Relaxed surfaces of HfTi5C6 (C2/m)

Miller indices refer to the conventional cell with roughly a = 5.4 Å, b = 9.3 Å, c = 5.4 Å, beta = 109.5°. A slab's termination, or an adsorbate's site, needn't be the most stable one. Unless it was free, the lattice is the bulk crystal's, which may come from another functional.

A (131) slab (24 C, 4 Hf and 20 Ti atoms), relaxed in RPBE:
48
Lattice="6.9884 0 0 2.7941 8.3868 0 0 0 21.7188" pbc="T T F"
C 6.998 0.054 7.509
C 2.805 1.401 7.486
C 5.59 2.794 7.548
C 1.382 4.143 7.51
C 4.242 5.569 7.509
Hf 2.096 6.291 7.536
C 6.94 7.009 7.518
Ti 3.51 3.481 7.65
Ti 6.273 4.876 7.645
Ti 4.908 7.692 7.649
Ti 4.897 0.721 7.654
Ti 7.674 2.101 7.653
C 6.292 4.893 9.712
C 4.937 0.683 9.762
Hf 2.794 1.397 9.777
C 7.644 2.11 9.766
Ti 5.597 2.792 9.774
C 3.503 3.537 9.755
Ti 1.402 4.202 9.765
Ti 4.184 5.596 9.764
C 2.096 6.292 9.762
Ti 6.997 6.988 9.765
C 4.879 7.647 9.758
Ti 9.776 8.381 9.785
Ti 3.488 3.499 11.945
Hf 6.29 4.894 11.942
Ti 2.103 6.297 11.934
Ti 4.901 0.695 11.954
C 2.793 1.398 12.007
Ti 7.683 2.09 11.954
C 5.582 2.754 11.964
C 1.44 4.181 11.953
C 4.148 5.608 11.956
C 7 7.031 11.96
Ti 4.882 7.69 11.954
C 2.794 8.386 11.957
Ti 2.812 1.415 14.074
Ti 5.574 2.81 14.069
Ti 1.411 4.19 14.066
Ti 4.188 5.57 14.065
Ti 6.971 6.986 14.07
Hf 0.001 0 14.183
C 4.843 0.722 14.21
C 7.703 2.148 14.209
C 3.495 3.498 14.171
C 6.28 4.89 14.232
C 2.087 6.237 14.21
C 4.939 7.669 14.2

A (131) slab with H added as an adsorbate (24 C, 1 H, 4 Hf and 20 Ti atoms), relaxed in RPBE with the first 24 atoms held:
49
Lattice="6.9884 0 0 2.7941 8.3868 0 0 0 21.7188" pbc="T T F"
C 2.805 1.401 6.236
C 6.998 0.054 6.259
C 5.59 2.794 6.298
C 1.382 4.143 6.26
C 4.242 5.569 6.259
Hf 2.096 6.291 6.286
C 6.94 7.009 6.268
Ti 4.897 0.721 6.404
Ti 7.674 2.101 6.403
Ti 3.51 3.481 6.4
Ti 6.273 4.876 6.395
Ti 4.908 7.692 6.399
C 4.937 0.683 8.512
Hf 2.794 1.397 8.527
C 7.644 2.11 8.516
Ti 5.597 2.792 8.524
C 3.503 3.537 8.505
Ti 1.402 4.202 8.515
C 6.292 4.893 8.462
Ti 4.184 5.596 8.514
C 2.096 6.292 8.512
Ti 6.997 6.988 8.515
C 4.879 7.647 8.508
Ti 9.776 8.381 8.535
Ti 4.903 0.695 10.686
Ti 0.698 2.084 10.7
C 5.579 2.754 10.724
Ti 3.49 3.492 10.686
C 1.438 4.18 10.711
Hf 6.291 4.894 10.721
C 4.15 5.608 10.715
Ti 2.1 6.303 10.676
C 7.003 7.032 10.721
Ti 4.878 7.696 10.701
C 2.796 8.386 10.703
C 2.789 1.397 10.751
Ti 2.802 1.413 12.812
Ti 5.557 2.757 12.796
Ti 1.457 4.167 12.792
Ti 4.134 5.588 12.791
Ti 6.977 7.043 12.797
Hf 0.006 0.001 12.927
C 4.843 0.721 12.947
C 0.718 2.138 12.947
C 3.483 3.489 12.906
C 4.939 7.683 12.936
C 6.28 4.89 13.02
C 2.102 6.241 12.95
H 6.317 4.902 14.141

A (131) slab with N added as an adsorbate (24 C, 4 Hf, 1 N and 20 Ti atoms), relaxed in RPBE with the first 24 atoms held:
49
Lattice="6.9884 0 0 2.7941 8.3868 0 0 0 21.7188" pbc="T T F"
C 2.805 1.401 6.236
C 6.998 0.054 6.259
C 5.59 2.794 6.298
C 1.382 4.143 6.26
C 4.242 5.569 6.259
Hf 2.096 6.291 6.286
C 6.94 7.009 6.268
Ti 4.897 0.721 6.404
Ti 7.674 2.101 6.403
Ti 3.51 3.481 6.4
Ti 6.273 4.876 6.395
Ti 4.908 7.692 6.399
C 4.937 0.683 8.512
Hf 2.794 1.397 8.527
C 7.644 2.11 8.516
Ti 5.597 2.792 8.524
C 3.503 3.537 8.505
Ti 1.402 4.202 8.515
C 6.292 4.893 8.462
Ti 4.184 5.596 8.514
C 2.096 6.292 8.512
Ti 6.997 6.988 8.515
C 4.879 7.647 8.508
Ti 9.776 8.381 8.535
Ti 4.881 0.679 10.695
Ti 7.659 2.086 10.697
C 5.57 2.741 10.734
Ti 3.487 3.506 10.676
C 1.441 4.182 10.694
Hf 6.29 4.884 10.675
C 4.16 5.621 10.725
Ti 2.125 6.298 10.679
C 7.002 7.02 10.711
Ti 4.906 7.704 10.695
C 2.796 8.385 10.742
C 2.791 1.408 10.754
Ti 2.728 1.574 12.822
Ti 5.568 2.834 12.837
Ti 1.41 4.192 12.79
Ti 4.194 5.542 12.833
Ti 7.063 6.827 12.825
C 7.664 2.166 12.948
C 3.493 3.546 12.922
Hf 0.006 0.001 12.972
C 6.286 4.846 12.978
C 2.125 6.223 12.952
C 4.713 0.61 13.146
C 5.073 7.795 13.145
N 3.495 0.001 13.888

A (131) slab with N added as an adsorbate (24 C, 4 Hf, 1 N and 20 Ti atoms), relaxed in RPBE with the first 24 atoms held:
49
Lattice="6.9884 0 0 2.7941 8.3868 0 0 0 21.7188" pbc="T T F"
C 2.805 1.401 6.236
C 6.998 0.054 6.259
C 5.59 2.794 6.298
C 1.382 4.143 6.26
C 4.242 5.569 6.259
Hf 2.096 6.291 6.286
C 6.94 7.009 6.268
Ti 4.897 0.721 6.404
Ti 7.674 2.101 6.403
Ti 3.51 3.481 6.4
Ti 6.273 4.876 6.395
Ti 4.908 7.692 6.399
C 4.937 0.683 8.512
Hf 2.794 1.397 8.527
C 7.644 2.11 8.516
Ti 5.597 2.792 8.524
C 3.503 3.537 8.505
Ti 1.402 4.202 8.515
C 6.292 4.893 8.462
Ti 4.184 5.596 8.514
C 2.096 6.292 8.512
Ti 6.997 6.988 8.515
C 4.879 7.647 8.508
Ti 9.776 8.381 8.535
Ti 2.107 6.299 10.579
Ti 4.899 0.685 10.705
Ti 7.679 2.087 10.684
C 5.579 2.755 10.709
Ti 3.48 3.508 10.69
C 1.442 4.192 10.742
Hf 6.301 4.903 10.7
C 4.139 5.611 10.723
C 7.017 7.028 10.74
Ti 4.869 7.687 10.696
C 2.794 8.373 10.735
C 2.788 1.396 10.753
Ti 2.811 1.426 12.802
Ti 5.547 2.798 12.794
Ti 4.27 5.523 12.839
C 4.829 0.751 12.943
C 3.496 3.479 12.925
Ti 1.368 4.08 12.856
Ti 6.865 7.061 12.881
Hf 7.001 0.061 12.954
C 0.72 2.137 12.951
C 6.254 4.86 12.988
C 4.943 7.682 12.978
C 2.388 6.132 13.722
N 8.381 6.504 14.333

A (10-1) slab (24 C, 4 Hf and 20 Ti atoms), relaxed in RPBE:
48
Lattice="6.2508 0 0 0 9.3768 0 0 0 21.7143" pbc="T T F"
C 0.008 0 7.547
C 3.117 0 7.486
C 3.164 3.087 7.517
C 6.217 3.082 7.512
Hf 1.564 4.688 7.533
C 3.164 6.29 7.517
C 6.217 6.295 7.512
Ti 4.687 4.688 7.642
Ti 1.552 1.542 7.652
Ti 4.698 1.56 7.653
Ti 1.552 7.835 7.652
Ti 4.698 7.816 7.653
C 4.686 4.688 9.704
Ti -0.001 0 9.792
Hf 3.128 0 9.777
C 1.532 1.594 9.76
C 4.722 1.593 9.765
Ti 0.008 3.123 9.761
Ti 3.119 3.127 9.76
C 1.567 4.688 9.757
Ti 3.119 6.25 9.76
Ti 0.008 6.254 9.761
C 1.532 7.783 9.76
C 4.722 7.784 9.765
C 3.094 3.096 11.949
Ti 1.566 4.688 11.922
Hf 4.688 4.688 11.937
C 3.094 6.281 11.949
C 3.13 0 12.011
C 6.249 0 11.958
Ti 1.558 1.565 11.954
Ti 4.697 1.561 11.954
C 0.033 3.095 11.954
C 0.033 6.282 11.954
Ti 1.558 7.811 11.954
Ti 4.697 7.816 11.954
Ti 3.129 0 14.073
Ti 0.013 3.147 14.062
Ti 3.118 3.128 14.061
Ti 0.013 6.23 14.062
Ti 3.118 6.249 14.061
Hf 0.001 0 14.181
C 1.599 1.606 14.203
C 4.653 1.601 14.198
C 1.557 4.688 14.167
C 4.7 4.688 14.228
C 1.599 7.77 14.203
C 4.653 7.776 14.198

A (10-1) slab with H added as an adsorbate (24 C, 1 H, 4 Hf and 20 Ti atoms), relaxed in RPBE with the first 24 atoms held:
49
Lattice="6.2508 0 0 0 9.3768 0 0 0 21.7143" pbc="T T F"
C 3.117 0 6.236
C 0.008 0 6.297
C 3.164 3.087 6.267
C 6.217 3.082 6.262
Hf 1.564 4.688 6.283
C 3.164 6.29 6.267
C 6.217 6.295 6.262
Ti 1.552 1.542 6.402
Ti 4.698 1.56 6.403
Ti 4.687 4.688 6.392
Ti 1.552 7.835 6.402
Ti 4.698 7.816 6.403
Ti -0.001 0 8.542
Hf 3.128 0 8.527
C 1.532 1.594 8.51
C 4.722 1.593 8.515
Ti 0.008 3.123 8.511
Ti 3.119 3.127 8.51
C 1.567 4.688 8.507
C 4.686 4.688 8.454
Ti 3.119 6.25 8.51
Ti 0.008 6.254 8.511
C 1.532 7.783 8.51
C 4.722 7.784 8.515
C 0 0 10.708
Ti 1.556 1.554 10.685
Ti 4.696 1.556 10.7
C 0.032 3.096 10.715
C 3.096 3.095 10.709
Ti 1.566 4.688 10.669
Hf 4.688 4.688 10.71
C 0.032 6.281 10.715
C 3.096 6.282 10.709
Ti 1.556 7.822 10.684
Ti 4.696 7.821 10.7
C 3.128 0 10.76
Ti 3.135 0 12.819
Ti 0.052 3.11 12.791
Ti 3.088 3.091 12.791
Ti 0.053 6.267 12.791
Ti 3.088 6.287 12.791
Hf 6.246 0 12.927
C 4.65 1.59 12.942
C 1.56 4.689 12.907
C 4.649 7.787 12.941
C 1.595 1.604 12.95
C 4.699 4.689 13.027
C 1.595 7.774 12.951
H 4.671 4.68 14.148

A (10-1) slab with N added as an adsorbate (24 C, 4 Hf, 1 N and 20 Ti atoms), relaxed in RPBE with the first 24 atoms held:
49
Lattice="6.2508 0 0 0 9.3768 0 0 0 21.7143" pbc="T T F"
C 3.117 0 6.236
C 0.008 0 6.297
C 3.164 3.087 6.267
C 6.217 3.082 6.262
Hf 1.564 4.688 6.283
C 3.164 6.29 6.267
C 6.217 6.295 6.262
Ti 1.552 1.542 6.402
Ti 4.698 1.56 6.403
Ti 4.687 4.688 6.392
Ti 1.552 7.835 6.402
Ti 4.698 7.816 6.403
Ti -0.001 0 8.542
Hf 3.128 0 8.527
C 1.532 1.594 8.51
C 4.722 1.593 8.515
Ti 0.008 3.123 8.511
Ti 3.119 3.127 8.51
C 1.567 4.688 8.507
C 4.686 4.688 8.454
Ti 3.119 6.25 8.51
Ti 0.008 6.254 8.511
C 1.532 7.783 8.51
C 4.722 7.784 8.515
C 6.247 0.023 10.748
Ti 1.571 1.564 10.701
Ti 4.681 1.559 10.702
C 3.095 3.104 10.698
Ti 1.565 4.695 10.656
Hf 4.696 4.693 10.672
C 0.034 6.285 10.701
C 3.094 6.279 10.693
Ti 1.555 7.803 10.681
Ti 4.699 7.806 10.684
C 0.033 3.084 10.754
C 3.129 9.361 10.754
Ti 3.116 3.286 12.804
Ti 0.011 6.248 12.81
Ti 3.116 6.247 12.796
Ti 3.124 9.19 12.821
Ti 0.02 3.229 12.861
C 1.541 4.702 12.92
C 4.674 7.741 12.948
C 4.718 4.695 12.978
C 1.576 7.741 12.956
Hf 6.248 9.356 12.954
C 1.773 1.568 13.14
C 4.468 1.554 13.143
N 3.13 1.569 13.904

A (10-1) slab with N added as an adsorbate (24 C, 4 Hf, 1 N and 20 Ti atoms), relaxed in RPBE with the first 24 atoms held:
49
Lattice="6.2508 0 0 0 9.3768 0 0 0 21.7143" pbc="T T F"
C 3.117 0 6.236
C 0.008 0 6.297
C 3.164 3.087 6.267
C 6.217 3.082 6.262
Hf 1.564 4.688 6.283
C 3.164 6.29 6.267
C 6.217 6.295 6.262
Ti 1.552 1.542 6.402
Ti 4.698 1.56 6.403
Ti 4.687 4.688 6.392
Ti 1.552 7.835 6.402
Ti 4.698 7.816 6.403
Ti -0.001 0 8.542
Hf 3.128 0 8.527
C 1.532 1.594 8.51
C 4.722 1.593 8.515
Ti 0.008 3.123 8.511
Ti 3.119 3.127 8.51
C 1.567 4.688 8.507
C 4.686 4.688 8.454
Ti 3.119 6.25 8.51
Ti 0.008 6.254 8.511
C 1.532 7.783 8.51
C 4.722 7.784 8.515
Ti 1.565 4.689 10.57
C 6.244 0.002 10.707
Ti 1.561 1.575 10.699
Ti 4.699 1.552 10.68
C 0.044 3.106 10.713
C 3.085 3.104 10.73
Hf 4.682 4.694 10.703
C 0.041 6.274 10.737
C 3.08 6.269 10.724
Ti 1.565 7.801 10.711
Ti 4.7 7.825 10.683
C 3.137 9.376 10.761
Ti 3.118 0.009 12.813
Ti 3.187 3.045 12.841
Ti 6.195 3.077 12.812
Ti 6.197 6.307 12.84
Hf 0.008 0.007 12.917
Ti 3.196 6.345 12.868
C 1.608 7.802 12.946
C 1.61 1.591 12.959
C 4.644 1.605 12.954
C 4.737 4.68 12.984
C 4.679 7.757 12.964
C 1.373 4.482 13.622
N 2.107 5.169 14.316

A (021) slab (18 C, 3 Hf and 15 Ti atoms), relaxed in RPBE with the first 24 atoms held:
36
Lattice="5.414 0 0 0.9027 6.9299 0 0 0 25.0509" pbc="T T F"
Ti 0.672 3.27 6.375
C 5.282 1.532 6.55
Hf 5.36 6.413 6.842
C 4.504 4.309 7.027
Ti 3.644 2.335 7.55
C 2.73 0.321 7.677
C 1.784 3.295 8.111
Ti 2.788 5.296 8.082
Ti 0.919 1.251 8.544
C 0.94 6.222 8.77
Ti 5.444 4.242 9.157
C 4.549 2.218 9.396
Ti 3.609 0.231 9.703
C 3.628 5.208 9.978
Hf 2.707 3.172 10.273
C 1.786 1.135 10.567
Ti 1.805 6.113 10.843
C 0.865 4.126 11.149
Ti 5.414 2.115 11.423
C 4.493 0.121 11.671
Ti 4.512 5.051 11.999
C 3.628 3.051 12.327
Ti 2.707 1.057 12.575
C 2.745 5.976 12.848
Ti 1.835 3.97 13.111
C 0.926 2.022 13.44
Hf 5.389 0.01 13.769
C 5.407 4.907 14.081
Ti 4.517 2.953 14.385
C 3.51 0.944 14.581
Ti 3.573 5.884 14.756
C 2.721 3.869 15.14
Ti 1.797 1.859 15.367
C 1.989 6.695 15.732
Ti 1.099 4.76 15.889
C 5.687 2.964 16.162

A (021) slab (18 C, 3 Hf and 15 Ti atoms), relaxed in RPBE with the first 24 atoms held:
36
Lattice="5.414 0 0 0.9027 6.9299 0 0 0 25.0509" pbc="T T F"
C 5.679 2.972 6.379
Ti 1.092 4.769 6.646
C 1.984 6.706 6.812
Ti 1.788 1.861 7.177
C 2.712 3.878 7.4
Ti 3.568 5.892 7.791
C 3.505 0.949 7.967
Ti 4.507 2.956 8.161
C 5.404 4.912 8.462
Hf 5.385 0.017 8.778
C 0.919 2.027 9.103
Ti 1.805 3.989 9.396
C 2.745 5.976 9.703
Ti 2.707 1.057 9.976
C 3.628 3.051 10.224
Ti 4.512 5.051 10.552
C 4.493 0.121 10.88
Ti 5.414 2.115 11.128
C 0.865 4.126 11.401
Ti 1.805 6.113 11.708
C 1.786 1.135 11.984
Hf 2.707 3.172 12.278
C 3.628 5.208 12.573
Ti 3.609 0.231 12.848
C 4.539 2.221 13.165
Ti 5.442 4.242 13.396
C 0.938 6.223 13.782
Ti 0.915 1.252 14.01
C 1.78 3.296 14.442
Ti 2.786 5.297 14.47
C 2.726 0.322 14.876
Ti 3.638 2.336 15.006
C 4.501 4.31 15.528
Hf 5.356 6.413 15.711
C 5.279 1.531 16.003
Ti 0.669 3.27 16.178

A (021) slab with CO added as an adsorbate (19 C, 3 Hf, 1 O and 15 Ti atoms), relaxed in RPBE with the first 24 atoms held:
38
Lattice="5.414 0 0 0.9027 6.9299 0 0 0 25.0509" pbc="T T F"
Ti 0.672 3.27 6.375
C 5.282 1.532 6.55
Hf 5.36 6.413 6.842
C 4.504 4.309 7.027
Ti 3.644 2.335 7.55
C 2.73 0.321 7.677
C 1.784 3.295 8.111
Ti 2.788 5.296 8.082
Ti 0.919 1.251 8.544
C 0.94 6.222 8.77
Ti 5.444 4.242 9.157
C 4.549 2.218 9.396
Ti 3.609 0.231 9.703
C 3.628 5.208 9.978
Hf 2.707 3.172 10.273
C 1.786 1.135 10.567
Ti 1.805 6.113 10.843
C 0.865 4.126 11.149
Ti 5.414 2.115 11.423
C 4.493 0.121 11.671
Ti 4.512 5.051 11.999
C 3.628 3.051 12.327
Ti 2.707 1.057 12.575
C 2.745 5.976 12.848
Ti 1.814 3.97 13.116
C 0.91 2.028 13.473
Hf 5.387 0.012 13.768
C 5.415 4.894 14.096
Ti 4.461 2.942 14.345
C 3.516 0.975 14.583
Ti 3.572 5.89 14.745
C 2.716 3.872 15.115
Ti 1.79 1.818 15.359
C 1.991 6.701 15.719
Ti 1.131 4.777 15.866
C 5.65 2.957 16.45
C 4.946 2.389 17.403
O 4.299 1.895 18.261

A (021) slab with CO added as an adsorbate (19 C, 3 Hf, 1 O and 15 Ti atoms), relaxed in RPBE with the first 24 atoms held:
38
Lattice="5.414 0 0 0.9027 6.9299 0 0 0 25.0509" pbc="T T F"
Ti 0.672 3.27 6.375
C 5.282 1.532 6.55
Hf 5.36 6.413 6.842
C 4.504 4.309 7.027
Ti 3.644 2.335 7.55
C 2.73 0.321 7.677
C 1.784 3.295 8.111
Ti 2.788 5.296 8.082
Ti 0.919 1.251 8.544
C 0.94 6.222 8.77
Ti 5.444 4.242 9.157
C 4.549 2.218 9.396
Ti 3.609 0.231 9.703
C 3.628 5.208 9.978
Hf 2.707 3.172 10.273
C 1.786 1.135 10.567
Ti 1.805 6.113 10.843
C 0.865 4.126 11.149
Ti 5.414 2.115 11.423
C 4.493 0.121 11.671
Ti 4.512 5.051 11.999
C 3.628 3.051 12.327
Ti 2.707 1.057 12.575
C 2.745 5.976 12.848
Ti 1.787 3.983 13.09
C 0.948 2.038 13.453
Hf 5.402 0.007 13.731
C 5.378 4.892 14.147
Ti 4.464 2.999 14.206
C 3.573 0.906 14.743
Ti 3.516 5.825 14.74
C 2.672 3.916 15.163
Ti 1.879 1.973 15.333
C 4.527 1.428 15.665
Ti 1.07 4.751 15.91
C 1.82 6.636 15.925
C 0.245 0.915 16.403
O 0.971 1.824 17.125

A (021) slab (18 C, 3 Hf and 15 Ti atoms), relaxed in RPBE with the first 24 atoms held:
36
Lattice="5.414 0 0 0.9027 6.9299 0 0 0 25.0509" pbc="T T F"
Ti 0.672 3.27 6.375
C 5.282 1.532 6.55
Hf 5.36 6.413 6.842
C 4.504 4.309 7.027
Ti 3.644 2.335 7.55
C 2.73 0.321 7.677
C 1.784 3.295 8.111
Ti 2.788 5.296 8.082
Ti 0.919 1.251 8.544
C 0.94 6.222 8.77
Ti 5.444 4.242 9.157
C 4.549 2.218 9.396
Ti 3.609 0.231 9.703
C 3.628 5.208 9.978
Hf 2.707 3.172 10.273
C 1.786 1.135 10.567
Ti 1.805 6.113 10.843
C 0.865 4.126 11.149
Ti 5.414 2.115 11.423
C 4.493 0.121 11.671
Ti 4.512 5.051 11.999
C 3.628 3.051 12.327
Ti 2.707 1.057 12.575
C 2.745 5.976 12.848
Ti 1.809 3.968 13.104
C 0.959 2.033 13.446
Hf 0.912 6.906 13.632
C 5.355 4.911 14.157
Ti 4.493 2.952 14.295
Ti 3.499 5.88 14.782
C 3.757 0.98 15.13
Ti 1.796 1.88 15.331
C 2.647 3.943 15.265
C 5.071 0.935 15.734
C 1.658 6.919 15.822
Ti 1.02 4.868 15.878
